Relaxed crystal structures

Ti4Al (Imma), relaxed in r2SCAN:
{"group": "Imma", "cell": {"a": 4.499, "b": 5.562, "c": 13.474}, "sites": [["Ti", "4a", 0, 0, 0], ["Ti", "4e", 0, 0.25, 0.3972], ["Ti", "8h", 0, 0.0003, 0.1997], ["Al", "4e", 0, 0.25, 0.6107]]}

Ti4Al (P21/m), relaxed in r2SCAN:
{"group": "P2_1/m", "cell": {"a": 5.082, "b": 4.656, "c": 7.657, "beta": 111.48}, "sites": [["Al", "2e", 0.7291, 0.25, 0.804], ["Ti", "2e", 0.9691, 0.25, 0.2059], ["Ti", "2e", 0.1311, 0.25, 0.6125], ["Ti", "2e", 0.3479, 0.25, 0.0075], ["Ti", "2e", 0.5465, 0.25, 0.4028]]}

Ti7Al6 (R-3m), relaxed in r2SCAN:
{"group": "R-3m", "cell": {"a": 5.189, "c": 27.488}, "sites": [["Ti", "3a", 0, 0, 0], ["Ti", "6c", 0, 0, 0.1682], ["Ti", "6c", 0, 0, 0.3493], ["Ti", "6c", 0, 0, 0.4575], ["Al", "18h", 0.1651, 0.8349, 0.7457]]}

Ti7Al6 (I4/mmm), relaxed in r2SCAN:
{"group": "I4/mmm", "cell": {"a": 2.803, "c": 53.687}, "sites": [["Ti", "2a", 0, 0, 0], ["Ti", "4e", 0, 0, 0.0759], ["Ti", "4e", 0, 0, 0.1516], ["Ti", "4e", 0, 0, 0.229], ["Al", "4e", 0, 0, 0.4621], ["Al", "4e", 0, 0, 0.3862], ["Al", "4e", 0, 0, 0.3101]]}
